Relaxed surfaces of MnHf3Se7 (P-3)

Miller indices refer to the conventional cell with roughly a = 9.9 Å, c = 6.2 Å. A slab's termination, or an adsorbate's site, needn't be the most stable one. Unless it was free, the lattice is the bulk crystal's, which may come from another functional.

A (0001) slab (24 Hf, 8 Mn and 56 Se atoms), relaxed in r2SCAN+rVV10:
88
Lattice="9.9374 0 0 0 17.2121 0 0 0 27.3976" pbc="T T F"
Mn 9.934 0.009 8.034
Se 2.203 0.425 8.988
Se 8.462 1.69 9.013
Se 4.251 6.486 8.973
Se 0.748 7.782 9.012
Se 7.169 9.026 8.972
Se 3.522 10.285 8.959
Se 0.013 11.502 9.021
Se 6.383 12.703 9.042
Se 2.812 13.967 9.048
Se 9.191 15.102 8.995
Se 4.956 2.838 9.066
Se 1.394 4.059 9.06
Se 7.816 5.334 9.051
Se 5.691 16.383 9.088
Mn 4.982 8.598 10.396
Hf 5.649 4.962 10.549
Hf 2.182 6.169 10.544
Hf 1.473 9.841 10.522
Hf 7.817 11.001 10.54
Hf 4.249 12.217 10.53
Hf 2.833 2.496 10.635
Hf 8.511 7.435 10.552
Hf 0.716 13.483 10.626
Hf 7.059 14.728 10.646
Hf 3.548 15.929 10.635
Hf 6.351 1.234 10.65
Hf 9.234 3.76 10.662
Mn 9.908 0.002 10.783
Se 7.098 3.263 12.142
Se 0.024 5.775 12.132
Se 6.418 6.948 12.137
Se 2.823 8.197 12.129
Se 9.243 9.44 12.122
Se 5.694 10.686 12.134
Se 2.143 11.859 12.138
Se 8.531 13.117 12.131
Se 4.208 0.81 12.155
Se 0.714 2.078 12.198
Se 3.563 4.529 12.151
Se 4.946 14.308 12.153
Se 1.432 15.545 12.191
Se 7.758 16.782 12.209
Mn 4.982 8.607 13.577
Mn 9.924 -0.001 13.821
Se 1.406 4.077 15.246
Se 4.255 6.528 15.199
Se 0.761 7.796 15.242
Se 7.148 9.036 15.188
Se 3.537 10.273 15.207
Se 0.022 11.51 15.245
Se 2.146 0.409 15.269
Se 8.488 1.658 15.261
Se 4.945 2.831 15.266
Se 7.808 5.344 15.256
Se 6.375 12.701 15.267
Se 2.826 13.959 15.26
Se 9.213 15.132 15.264
Se 5.663 16.378 15.276
Mn 4.998 8.604 16.614
Hf 5.672 4.846 16.735
Hf 8.555 7.372 16.747
Hf 6.395 1.171 16.846
Hf 9.257 3.644 16.848
Hf 2.136 6.11 16.763
Hf 1.421 9.89 16.763
Hf 7.848 11.09 16.752
Hf 4.253 12.335 16.772
Hf 2.787 2.437 16.854
Hf 0.72 13.601 16.868
Hf 7.089 14.818 16.858
Hf 3.495 15.977 16.875
Mn 9.924 0.008 17.001
Se 7.09 3.272 18.347
Se 3.575 4.547 18.337
Se 0.013 5.768 18.332
Se 9.215 9.435 18.31
Se 2.156 11.851 18.349
Se 4.221 0.824 18.385
Se 0.718 2.12 18.425
Se 6.444 6.916 18.385
Se 2.766 8.181 18.409
Se 5.715 10.716 18.403
Se 8.524 13.115 18.355
Se 4.955 14.317 18.377
Se 1.447 15.533 18.439
Se 7.738 16.792 18.426
Mn 4.972 8.597 19.364

A (12-32) slab (30 Hf, 10 Mn and 70 Se atoms), relaxed in r2SCAN+rVV10:
110
Lattice="11.7123 0 0 5.1507 20.1719 0 0 0 24.8135" pbc="T T F"
Se 4.892 5.661 7.486
Se 7.221 8.667 7.535
Se 9.517 11.533 7.48
Se 12.003 14.624 7.513
Se 11.461 0.172 7.582
Se 2.308 2.872 7.59
Se 2.151 8.005 7.615
Se 14.261 17.462 7.586
Se 8.781 2.461 7.701
Se 11.356 5.289 7.79
Se 4.446 10.935 7.757
Mn 9.437 14.144 8.015
Se 11.476 19.734 7.988
Hf 2.188 5.515 8.08
Hf 4.636 8.415 8.059
Hf 6.943 11.405 8.148
Se 6.786 13.942 8.133
Se 9.075 16.779 8.142
Hf 11.399 2.773 8.16
Mn 6.837 4.035 8.207
Hf 11.59 17.158 8.236
Hf 13.989 19.993 8.205
Se 10.257 8.584 9.733
Se 12.659 11.501 9.682
Se 15.067 14.418 9.745
Se 5.666 17.304 9.71
Se 5.357 2.742 9.84
Se 7.894 5.697 9.81
Se 8.053 20.096 9.816
Mn 7.729 15.525 9.948
Hf 10.037 11.258 10.007
Hf 12.388 14.117 10.03
Hf 7.673 8.325 10.094
Hf 2.756 2.522 10.203
Mn 5.17 5.476 10.167
Hf 14.795 16.992 10.165
Hf 5.455 19.866 10.193
Se 11.782 2.393 10.633
Se 2.471 5.215 10.588
Se 4.973 8.159 10.566
Se 7.403 10.973 10.608
Se 9.818 13.827 10.612
Se 12.141 16.745 10.674
Se 14.503 19.655 10.673
Se 13.22 8.545 11.98
Se 3.929 11.422 12.012
Se 6.358 14.278 12.01
Se 8.726 17.187 12.027
Se 8.327 2.803 12.099
Se 10.789 5.664 12.097
Se 11.076 20.078 12.105
Hf 10.592 8.309 12.345
Hf 13.002 11.208 12.315
Hf 3.702 14.105 12.349
Mn 3.51 6.857 12.407
Mn 6.086 16.942 12.407
Hf 5.731 2.505 12.499
Hf 8.141 5.404 12.468
Hf 8.47 19.78 12.464
Se 7.944 8.049 12.716
Se 10.406 10.91 12.715
Se 12.808 13.807 12.708
Se 3.092 2.291 12.801
Se 5.513 5.168 12.833
Se 15.157 16.698 12.786
Se 5.814 19.607 12.804
Se 9.381 14.23 14.141
Se 11.742 17.14 14.14
Se 11.33 2.741 14.205
Se 2.047 5.555 14.247
Se 4.55 8.498 14.226
Se 6.951 11.32 14.18
Se 14.066 20.058 14.202
Mn 13.563 8.237 14.647
Hf 4.264 11.192 14.611
Hf 6.717 14.019 14.621
Hf 9.088 16.893 14.649
Hf 11.06 5.388 14.72
Hf 8.697 2.455 14.806
Hf 11.496 19.768 14.784
Mn 16.155 18.36 14.866
Se 10.839 8.016 15.004
Se 13.376 10.971 14.973
Se 4.119 13.789 14.997
Se 6.074 2.212 15.131
Se 8.476 5.129 15.081
Se 6.506 16.581 15.104
Se 8.817 19.467 15.069
Mn 11.896 9.679 16.607
Hf 9.895 13.892 16.608
Hf 12.294 16.727 16.577
Hf 11.79 2.308 16.665
Hf 4.833 8.198 16.733
Hf 7.334 10.94 16.653
Se 14.809 17.106 16.672
Se 5.385 19.943 16.68
Hf 2.385 5.298 16.755
Se 12.408 14.151 16.825
Mn 14.447 19.741 16.799
Se 7.377 8.424 17.023
Se 2.574 2.778 17.056
Se 9.952 11.252 17.112
Se 4.87 5.708 17.198
Se 4.713 10.841 17.224
Se 7.272 13.541 17.232
Se 9.623 16.423 17.227
Se 9.216 2.18 17.333
Se 11.512 5.046 17.278
Se 2.129 8.052 17.328
Se 11.881 19.261 17.3

A (11-22) slab (24 Hf, 8 Mn and 56 Se atoms), relaxed in r2SCAN+rVV10:
88
Lattice="11.7123 0 0 0 17.2121 0 0 0 26.9989" pbc="T T F"
Se 11.709 12.832 7.592
Se 10.532 16.551 7.898
Se 10.036 2.89 8.292
Se 9.462 6.439 8.594
Hf 0.616 14.967 8.654
Se 2.4 16.862 8.717
Se 8.85 10.248 8.901
Hf 0.247 1.358 9.102
Se 8.203 13.908 9.327
Se 1.761 3.334 9.434
Hf 11.442 4.955 9.52
Mn 10.73 8.533 9.646
Se 7.388 0.425 9.651
Hf 10.438 12.116 9.816
Mn 4.65 17.134 9.91
Se 1.153 7.012 9.958
Se 6.888 4.09 10.093
Hf 9.364 15.972 10.32
Se 6.37 7.809 10.423
Se 0.591 10.547 10.445
Hf 8.843 2.465 10.666
Se 5.764 11.47 10.824
Hf 8.369 6.197 10.952
Se 11.542 14.428 10.957
Se 5.057 15.049 11.216
Se 10.898 0.841 11.341
Hf 7.864 9.869 11.302
Se 4.417 1.707 11.633
Se 10.327 4.479 11.739
Hf 7.223 13.47 11.752
Se 3.922 5.372 12.011
Mn 0.755 8.535 11.998
Se 9.746 8.162 12.072
Mn 6.501 17.198 12.217
Se 3.381 9.032 12.341
Se 9.264 11.881 12.286
Hf 5.953 3.736 12.571
Se 8.569 15.563 12.744
Se 2.7 12.661 12.806
Hf 5.405 7.412 12.891
Se 7.957 2.055 13.116
Se 2.102 16.369 13.179
Hf 4.799 11.076 13.272
Se 7.398 5.739 13.45
Se 1.509 2.867 13.549
Hf 4.108 14.743 13.727
Se 6.805 9.45 13.82
Se 0.951 6.551 13.883
Hf 3.502 1.194 14.108
Se 6.208 13.157 14.193
Se 0.339 10.256 14.255
Hf 2.955 4.87 14.428
Se 11.355 13.937 14.713
Se 5.526 16.786 14.658
Mn 2.406 8.62 14.782
Se 10.874 0.444 14.927
Mn 8.153 0.071 15.001
Se 4.985 3.234 14.988
Hf 1.685 12.348 15.247
Se 10.293 4.127 15.26
Se 4.49 6.899 15.366
Se 9.722 7.765 15.658
Hf 1.043 15.949 15.697
Se 3.85 10.77 15.783
Hf 0.538 2.409 16.047
Se 9.077 11.39 16.042
Se 3.143 14.348 16.175
Hf 0.064 6.142 16.333
Se 2.537 0.797 16.576
Se 8.316 15.271 16.553
Hf 11.256 9.846 16.679
Se 2.019 4.516 16.906
Se 7.754 1.594 17.041
Mn 4.257 8.685 17.089
Hf 10.182 13.702 17.183
Se 1.519 8.182 17.348
Mn 9.89 0.074 17.353
Hf 9.178 3.651 17.479
Se 7.147 5.272 17.565
Se 0.705 11.911 17.672
Hf 8.66 7.248 17.897
Se 0.058 15.57 18.098
Se 6.508 8.956 18.282
Hf 8.291 10.851 18.345
Se 11.158 2.167 18.405
Se 10.584 5.716 18.707
Se 10.088 9.267 19.101
Se 8.91 12.986 19.407

A (12-30) slab (24 Hf, 8 Mn and 56 Se atoms), relaxed in r2SCAN+rVV10:
88
Lattice="6.1988 0 0 0 26.292 0 0 0 26.9624" pbc="T T F"
Se 4.955 3.772 7.249
Se 5.069 15.002 7.187
Se 5.193 22.542 7.171
Se 4.862 0.009 7.344
Se 4.904 18.782 7.346
Se 4.613 7.585 7.506
Se 4.596 11.197 7.513
Hf 5.933 1.891 8.699
Hf 5.845 5.67 8.68
Hf 5.851 13.091 8.669
Hf 5.956 16.891 8.685
Hf 5.99 20.654 8.689
Hf 5.976 24.448 8.69
Mn 3.193 9.368 8.755
Mn 6.03 9.385 8.753
Se 1.485 0.023 9.617
Se 1.443 3.789 9.623
Se 1.479 7.47 9.594
Se 1.483 11.306 9.6
Se 1.529 18.764 9.555
Se 1.436 14.999 9.651
Se 1.498 22.533 9.695
Se 4.507 16.821 10.776
Se 4.531 20.734 10.781
Se 4.584 24.434 10.831
Se 4.581 1.893 10.866
Se 4.559 5.632 10.872
Se 4.544 13.122 10.856
Se 4.564 9.381 10.963
Hf 0.073 3.763 11.847
Hf 0.026 11.249 11.836
Hf 0.04 15.017 11.835
Mn 2.997 18.778 11.761
Mn 6.152 18.775 11.789
Hf 0.051 22.552 11.841
Hf 0.06 0.018 11.871
Hf 0.037 7.518 11.862
Se 1.598 1.884 12.94
Se 1.558 9.387 12.903
Se 1.536 13.143 12.927
Se 1.522 16.897 12.936
Se 1.559 5.631 12.956
Se 1.539 20.665 12.951
Se 1.553 24.436 12.954
Se 4.676 3.761 14.026
Se 4.663 7.515 14.035
Se 4.64 15.027 14.006
Se 4.601 18.774 14.023
Se 4.646 22.514 14.008
Se 4.66 26.285 14.012
Se 4.64 11.271 14.059
Hf 6.158 5.641 15.127
Hf 6.173 9.409 15.126
Hf 6.162 13.14 15.1
Hf 6.126 16.895 15.116
Hf 6.139 20.64 15.091
Hf 6.147 24.398 15.121
Mn 0.046 1.882 15.174
Mn 3.202 1.88 15.202
Se 1.635 11.277 16
Se 1.654 7.535 16.106
Se 1.64 15.026 16.091
Se 1.618 18.765 16.096
Se 1.614 22.516 16.131
Se 1.692 3.837 16.187
Se 1.668 26.216 16.182
Se 4.762 5.659 17.312
Se 4.756 16.869 17.34
Se 4.714 20.635 17.345
Se 4.7 24.417 17.268
Se 4.669 1.894 17.407
Se 4.716 9.352 17.362
Se 4.72 13.188 17.368
Mn 0.168 11.273 18.21
Mn 3.006 11.29 18.208
Hf 0.209 0.004 18.274
Hf 0.243 3.767 18.278
Hf 0.347 7.567 18.293
Hf 0.354 14.988 18.282
Hf 0.266 18.767 18.263
Hf 0.223 22.501 18.273
Se 1.603 9.461 19.449
Se 1.586 13.073 19.457
Se 1.295 1.876 19.617
Se 1.337 20.649 19.619
Se 1.244 16.886 19.713
Se 1.13 5.656 19.775
Se 1.006 24.408 19.791

A (10-10) slab (12 Hf, 4 Mn and 28 Se atoms), relaxed in r2SCAN+rVV10 with the first 21 atoms held:
44
Lattice="6.1988 0 0 0 9.9374 0 0 0 31.8054" pbc="T T F"
Se 1.545 6.375 11.999
Se 4.654 8.531 12.441
Hf 0.005 0.707 12.837
Se 1.545 2.832 13.264
Se 4.648 4.969 13.654
Hf 6.194 7.099 14.068
Se 1.579 9.217 14.441
Se 4.62 1.443 14.858
Hf 6.194 3.545 15.292
Se 1.545 5.699 15.699
Se 4.62 7.774 16.106
Mn 0 0 16.523
Mn 3.099 0 16.523
Se 1.579 2.164 16.94
Se 4.654 4.238 17.346
Hf 0.005 6.392 17.754
Se 1.579 8.495 18.188
Se 4.62 0.721 18.605
Hf 0.005 2.838 18.978
Se 1.551 4.969 19.392
Se 4.654 7.105 19.782
Se 4.624 3.138 7.426
Se 1.442 6.838 8.106
Mn 3.023 4.888 8.428
Mn 6.12 4.896 8.376
Se 4.72 9.244 8.56
Hf 5.728 1.525 9.23
Se 1.467 3.317 9.646
Hf 0.027 7.891 10.145
Se 4.563 5.788 10.195
Se 1.422 0.103 10.656
Se 4.503 2.19 11.318
Hf 0.026 4.32 11.689
Hf 6.165 9.184 20.1
Se 1.63 1.367 20.521
Se 4.711 3.492 21.143
Hf 0.035 5.594 21.64
Se 1.598 7.844 21.806
Se 4.611 0.108 22.124
Hf 0.294 2.097 22.573
Se 1.574 4.186 23.125
Hf 6.138 8.638 23.525
Se 4.879 6.491 23.718
Se 1.027 0.698 24.638

A (0001) slab (12 Hf, 4 Mn and 28 Se atoms, net moment 0.6 μB), relaxed in r2SCAN+rVV10 with the first 22 atoms held:
44
Lattice="9.9374 0 0 -4.9687 8.6061 0 0 0 25.8769" pbc="T T F"
Mn 0 0 10.599
Hf 6.392 1.231 10.595
Hf 2.838 2.455 10.595
Hf -0.707 3.686 10.604
Hf 5.675 4.921 10.595
Hf 2.13 6.151 10.604
Hf -1.424 7.375 10.604
Se 4.238 0.824 12.144
Se 7.105 3.259 12.144
Se 3.563 4.524 12.144
Se 0 5.737 12.15
Se 0.721 2.082 12.178
Se -3.526 6.941 12.178
Se 2.805 8.189 12.178
Mn 0 0 13.699
Se 2.164 0.417 15.22
Se 8.495 1.665 15.22
Se 4.969 2.869 15.248
Se 4.248 6.524 15.22
Se 1.406 4.082 15.253
Se -2.136 5.347 15.253
Se 0.73 7.783 15.253
Mn 0 0 7.918
Se 2.205 0.422 8.907
Se 8.469 1.698 8.907
Se 4.232 6.485 8.907
Se 4.969 2.869 9.036
Se 1.407 4.082 9.038
Se -2.137 5.347 9.038
Se 0.73 7.784 9.038
Hf 6.38 1.203 16.82
Hf 2.821 2.479 16.82
Hf -0.661 3.663 16.833
Hf 5.705 4.924 16.82
Hf 2.127 6.202 16.833
Hf -1.466 7.347 16.833
Mn 0 0 16.877
Se 4.232 0.819 18.341
Se 0.717 2.048 18.348
Se 7.113 3.255 18.341
Se 3.562 4.532 18.341
Se -3.553 6.961 18.348
Se 2.837 8.203 18.348
Se 0 5.737 18.359

A (11-20) slab (18 Hf, 6 Mn and 42 Se atoms), relaxed in r2SCAN+rVV10:
66
Lattice="6.1988 0 0 0 17.2121 0 0 0 30.5478" pbc="T T F"
Se 5.143 16.825 7.173
Se 4.781 3.333 7.98
Se 1.192 12.769 8.533
Hf 0.03 14.996 8.527
Se 4.564 7.025 8.858
Hf 5.899 1.308 9.017
Se 4.512 10.512 9.523
Hf 5.765 4.942 9.709
Se 1.556 16.58 9.732
Se 1.379 2.939 10.258
Se 4.571 14.416 10.329
Mn 5.986 8.545 10.433
Mn 3.145 8.505 10.452
Hf 6.062 12.134 10.69
Se 1.424 6.504 10.922
Se 4.544 0.838 11.127
Se 1.494 10.229 11.621
Se 4.497 4.516 11.861
Hf 6.196 15.981 11.86
Se 1.477 13.902 12.348
Hf 6.178 2.502 12.491
Se 4.533 8.15 12.618
Se 1.564 0.457 13.137
Se 4.642 11.856 13.058
Hf 0.008 6.175 13.193
Hf 6.18 9.858 13.797
Se 4.583 15.52 13.845
Se 1.524 4.096 13.886
Se 1.538 7.795 14.53
Hf 0.008 13.469 14.465
Se 4.63 2.085 14.602
Se 1.554 11.466 15.217
Mn 0 0 15.274
Mn 3.099 0 15.274
Se 4.645 5.746 15.331
Se 1.568 15.128 15.946
Se 4.661 9.417 16.018
Hf 6.191 3.744 16.083
Se 1.616 1.692 16.702
Se 4.675 13.116 16.662
Hf 0.019 7.354 16.751
Hf 6.191 11.037 17.354
Se 4.635 16.755 17.411
Se 1.557 5.356 17.489
Se 1.666 9.062 17.93
Hf 0.021 14.711 18.057
Se 4.722 3.31 18.2
Hf 0.002 1.231 18.688
Se 1.702 12.696 18.687
Se 4.704 6.983 18.926
Se 1.655 16.374 19.421
Se 4.775 10.708 19.626
Hf 0.137 5.078 19.858
Mn 0.213 8.668 20.115
Mn 3.054 8.707 20.096
Se 1.627 2.797 20.219
Se 4.82 14.273 20.29
Se 4.643 0.632 20.816
Hf 0.434 12.27 20.839
Se 1.687 6.7 21.024
Hf 0.299 15.904 21.531
Se 1.635 10.187 21.69
Hf 6.169 2.216 22.021
Se 5.007 4.443 22.015
Se 1.418 13.879 22.568
Se 1.056 0.387 23.374

A (2-1-11) slab (18 Hf, 6 Mn and 42 Se atoms), relaxed in r2SCAN+rVV10 with the first 32 atoms held:
66
Lattice="11.7123 0 0 -0.935 11.6749 0 0 0 29.1505" pbc="T T F"
Hf 4.156 6.317 11.819
Se 5.741 1.99 11.957
Se 0.512 1.169 12.226
Hf 1.14 8.49 12.378
Se 2.721 4.162 12.53
Se 9.192 3.288 12.796
Mn 9.842 10.662 12.927
Se -0.284 6.361 13.058
Se 6.186 5.487 13.323
Hf 7.767 1.159 13.475
Se 8.395 8.48 13.628
Se 3.166 7.659 13.897
Hf 4.752 3.333 14.035
Se 5.429 10.685 14.171
Se 0.19 9.824 14.477
Hf 1.749 5.513 14.592
Se 3.346 1.169 14.691
Mn 0.705 0.764 14.865
Se 9.777 0.359 15.04
Hf 10.439 7.69 15.138
Se 0.286 3.38 15.254
Se 6.759 2.518 15.56
Hf 7.437 9.871 15.696
Se 9.022 5.544 15.834
Se 3.793 4.723 16.103
Hf 5.356 0.369 16.255
Se 6.002 7.716 16.407
Se 0.76 6.842 16.673
Mn 2.346 2.541 16.804
Se 2.996 9.915 16.935
Se 9.467 9.041 17.2
Hf 11.048 4.713 17.352
Se 4.975 8.443 7.703
Se 1.889 10.673 8.181
Se 11.488 1.06 8.752
Se 8.313 2.892 9.214
Mn 6.19 7.061 9.321
Hf 3.443 9.174 9.52
Se 5.012 4.873 9.803
Se 8.46 6.417 10.201
Hf 0.409 11.295 10.154
Se 2.084 7.103 10.271
Hf 10.028 1.765 10.692
Se 10.765 9.22 10.799
Hf 7.238 4.227 11.092
Mn 8.042 8.671 11.117
Se 5.426 8.586 11.318
Se 7.726 11.381 11.378
Se 2.491 10.617 11.715
Se 0.914 0.322 17.57
Se 6.487 11.277 17.82
Se 9.789 2.443 17.866
Hf 7.938 6.967 17.979
Se 4.526 1.62 18.513
Mn 4.155 4.111 18.494
Hf 5.14 9.226 18.495
Se 1.501 3.959 19.013
Se 6.558 4.673 18.994
Hf 2.111 11.291 19.067
Se 10.018 5.925 19.516
Hf 0.172 1.831 19.61
Hf 8.804 3.73 19.77
Se 6.956 8.211 19.962
Se 3.545 9.698 20.447
Se 1.693 0.493 21.08
Se 10.103 2.425 21.459

A (2-1-12) slab (24 Hf, 8 Mn and 56 Se atoms, net moment 0.1 μB), relaxed in r2SCAN+rVV10 with the first 42 atoms held:
88
Lattice="11.7123 0 0 0 17.2121 0 0 0 28.5555" pbc="T T F"
Mn 6.562 0 11.851
Mn 0.705 8.606 11.851
Se 9.233 0.417 12.045
Se 3.341 3.259 12.039
Hf 5.959 3.686 12.221
Se 8.572 4.082 12.417
Se 2.734 6.941 12.377
Hf 5.351 7.375 12.6
Se 7.999 7.783 12.775
Se 2.122 10.688 12.759
Hf 4.757 11.061 12.982
Se 7.382 11.475 13.166
Se 1.525 14.343 13.165
Hf 4.151 14.757 13.349
Se 0.908 0.824 13.556
Se 6.785 15.13 13.572
Hf 3.556 1.231 13.731
Se 0.335 4.524 13.914
Se 6.173 1.665 13.954
Hf 2.948 4.921 14.111
Se 5.567 5.347 14.292
Se 11.387 8.189 14.286
Mn 8.202 0 14.48
Mn 2.346 8.606 14.48
Se 5.017 9.023 14.675
Se 10.837 11.865 14.669
Hf 1.744 12.292 14.85
Se 4.356 12.688 15.047
Se 10.231 15.547 15.007
Hf 1.135 15.981 15.23
Se 9.618 2.082 15.389
Se 3.783 16.389 15.405
Hf 0.541 2.455 15.612
Se 3.166 2.869 15.796
Se 9.022 5.737 15.795
Hf 11.647 6.151 15.979
Se 2.57 6.524 16.201
Se 8.405 9.43 16.186
Hf 11.053 9.837 16.361
Se 7.832 13.13 16.543
Se 1.957 10.271 16.583
Hf 10.444 13.527 16.74
Se 11.285 10.646 8.044
Se 10.661 14.426 8.312
Se 9.775 0.854 8.573
Se 9.001 4.469 8.766
Se 8.087 8.207 9.047
Se 7.579 11.854 9.379
Mn 10.503 8.831 9.477
Hf 10.126 12.275 9.545
Se 6.887 15.522 9.749
Hf 9.382 15.945 9.92
Se 6.209 2.043 10.16
Hf 8.705 2.427 10.255
Se 5.806 5.763 10.589
Hf 8.6 6.13 10.624
Se 11.216 6.758 10.675
Se 5.095 9.434 10.955
Hf 7.792 9.775 11.109
Se 4.536 13.118 11.317
Hf 7.218 13.527 11.449
Se 10.369 10.393 11.528
Se 9.766 13.952 11.73
Se 3.871 16.797 11.733
Mn 9.831 0.008 16.897
Mn 3.989 8.468 16.854
Se 6.728 3.086 17.049
Se 1.323 13.967 16.956
Se 7.224 16.767 16.959
Se 0.743 0.411 17.402
Hf 9.319 3.755 17.371
Se 0.15 4.087 17.726
Se 5.765 6.994 17.96
Hf 8.534 7.532 17.953
Se 11.197 7.768 18.071
Hf 8.213 11.108 18.32
Se 10.721 11.49 18.492
Hf 7.567 14.729 18.713
Hf 6.309 4.696 18.909
Hf 6.97 1.18 19.034
Se 10.106 14.941 19.095
Mn 11.026 17.192 19.362
Se 9.418 1.812 19.47
Se 8.676 5.284 19.537
Se 8.121 9.101 19.889
Se 6.907 12.614 19.948
Se 6.529 16.344 20.434
Se 5.567 2.875 20.464

A (2-1-12) slab (24 Hf, 8 Mn and 56 Se atoms, net moment 0.4 μB), relaxed in r2SCAN+rVV10 with the first 42 atoms held:
88
Lattice="11.7123 0 0 0 17.2121 0 0 0 28.5555" pbc="T T F"
Mn 6.562 0 11.851
Mn 0.705 8.606 11.851
Se 9.233 0.417 12.045
Se 3.341 3.259 12.039
Hf 5.959 3.686 12.221
Se 8.572 4.082 12.417
Se 2.734 6.941 12.377
Hf 5.351 7.375 12.6
Se 7.999 7.783 12.775
Se 2.122 10.688 12.759
Hf 4.757 11.061 12.982
Se 7.382 11.475 13.166
Se 1.525 14.343 13.165
Hf 4.151 14.757 13.349
Se 0.908 0.824 13.556
Se 6.785 15.13 13.572
Hf 3.556 1.231 13.731
Se 0.335 4.524 13.914
Se 6.173 1.665 13.954
Hf 2.948 4.921 14.111
Se 5.567 5.347 14.292
Se 11.387 8.189 14.286
Mn 8.202 0 14.48
Mn 2.346 8.606 14.48
Se 5.017 9.023 14.675
Se 10.837 11.865 14.669
Hf 1.744 12.292 14.85
Se 4.356 12.688 15.047
Se 10.231 15.547 15.007
Hf 1.135 15.981 15.23
Se 9.618 2.082 15.389
Se 3.783 16.389 15.405
Hf 0.541 2.455 15.612
Se 3.166 2.869 15.796
Se 9.022 5.737 15.795
Hf 11.647 6.151 15.979
Se 2.57 6.524 16.201
Se 8.405 9.43 16.186
Hf 11.053 9.837 16.361
Se 7.832 13.13 16.543
Se 1.957 10.271 16.583
Hf 10.444 13.527 16.74
Se 11.204 10.627 8.017
Se 10.639 14.425 8.293
Se 9.774 0.854 8.569
Se 9.009 4.468 8.767
Se 8.091 8.209 9.041
Se 7.559 11.858 9.381
Mn 10.49 8.838 9.488
Hf 10.098 12.288 9.539
Se 6.884 15.525 9.747
Hf 9.377 15.948 9.917
Se 6.211 2.046 10.157
Hf 8.706 2.425 10.257
Se 5.806 5.765 10.583
Hf 8.582 6.122 10.622
Se 11.206 6.778 10.662
Se 5.095 9.434 10.95
Hf 7.777 9.773 11.112
Se 4.534 13.116 11.315
Se 10.374 10.396 11.505
Hf 7.207 13.533 11.453
Se 9.763 13.949 11.722
Se 3.876 16.796 11.732
Mn 9.834 0.007 16.897
Mn 3.988 8.466 16.858
Se 1.326 13.965 16.954
Se 7.23 16.769 16.958
Se 6.726 3.088 17.051
Se 0.744 0.409 17.398
Hf 9.32 3.753 17.374
Se 0.153 4.086 17.725
Se 5.767 6.994 17.958
Hf 8.537 7.53 17.954
Se 11.201 7.769 18.069
Hf 8.215 11.107 18.319
Se 10.723 11.49 18.49
Hf 7.57 14.731 18.715
Hf 6.312 4.699 18.913
Hf 6.972 1.184 19.036
Se 10.11 14.94 19.096
Mn 11.02 17.196 19.357
Se 9.418 1.82 19.476
Se 8.681 5.288 19.538
Se 8.125 9.102 19.889
Se 6.909 12.614 19.946
Se 6.532 16.345 20.434
Se 5.572 2.878 20.469

A (12-31) slab (24 Hf, 8 Mn and 56 Se atoms, net moment 0.3 μB), relaxed in r2SCAN+rVV10 with the first 44 atoms held:
88
Lattice="11.7123 0 0 2.3458 15.7147 0 0 0 25.3379" pbc="T T F"
Mn 4.921 6.601 10.38
Se 9.507 0.197 11.595
Se 6.502 2.459 11.564
Se 3.505 4.7 11.625
Se 12.215 6.923 11.575
Se 9.233 9.192 11.578
Se 6.173 11.473 11.579
Se 3.166 13.673 11.581
Hf 3.883 2.073 11.821
Hf 0.87 4.31 11.814
Hf 9.567 6.554 11.821
Mn 6.562 8.801 11.82
Hf 3.556 11.049 11.82
Hf 12.253 13.293 11.826
Hf 9.24 15.53 11.82
Se 1.27 1.691 12.045
Se 9.618 12.902 12.016
Se 9.957 3.929 12.06
Se 6.95 6.13 12.062
Se 3.89 8.41 12.063
Se 12.621 10.679 12.065
Se 6.622 15.144 12.077
Mn 8.202 11.002 13.261
Se 9.782 6.859 14.444
Se 7.108 0.159 14.459
Se 4.101 2.359 14.461
Se 1.076 4.598 14.476
Se 6.785 9.101 14.505
Se 3.783 11.324 14.456
Se 12.514 13.593 14.459
Hf 1.476 1.979 14.707
Hf 10.175 4.216 14.7
Hf 7.164 6.473 14.702
Hf 4.151 8.71 14.695
Hf 12.848 10.955 14.701
Mn 9.842 13.202 14.701
Hf 6.837 15.449 14.701
Se 10.553 1.588 14.897
Se 4.551 6.092 14.926
Se 1.525 8.33 14.94
Se 10.231 10.53 14.942
Se 7.171 12.811 14.943
Se 4.189 15.08 14.946
Se 7.557 3.83 14.958
Se 0.028 0.029 8.104
Se 5.367 13.468 8.116
Se 8.797 2.349 8.246
Se 11.423 9.053 8.16
Se 8.451 11.333 8.324
Se 5.798 4.735 8.567
Se 2.87 6.9 8.589
Hf 6.371 2.322 9.047
Mn 3.269 4.383 9.038
Hf 12.085 6.771 9.049
Se 3.733 1.677 9.113
Se 12.261 4.049 9.121
Se 6.337 8.497 9.061
Hf 9.01 8.942 9.062
Hf 6.031 11.157 9.054
Se 12.057 13.027 9.129
Hf 3.012 13.337 9.064
Hf 11.596 15.687 9.075
Se 9.365 6.29 9.194
Se 3.327 10.709 9.207
Se 9.016 15.271 9.155
Mn 1.272 1.698 9.442
Mn 11.516 15.478 16.454
Se 4.742 0.055 17.286
Se 1.73 2.291 17.31
Se 10.386 4.55 17.343
Se 7.399 6.782 17.315
Se 13.095 11.304 17.276
Se 4.379 9.022 17.353
Mn 10.853 2.008 17.488
Hf 7.769 4.075 17.464
Hf 4.733 6.324 17.476
Hf 1.734 8.58 17.481
Hf 10.414 10.855 17.475
Hf 7.402 13.087 17.473
Se 10.071 13.524 17.487
Hf 4.37 15.36 17.46
Se 8.375 1.64 18.073
Se 7.962 10.693 18.148
Se 13.58 15.246 18.056
Se 2.281 6.198 18.207
Se 5.371 4.022 18.393
Se 11.093 8.615 18.5
Se 5.037 13.093 18.463
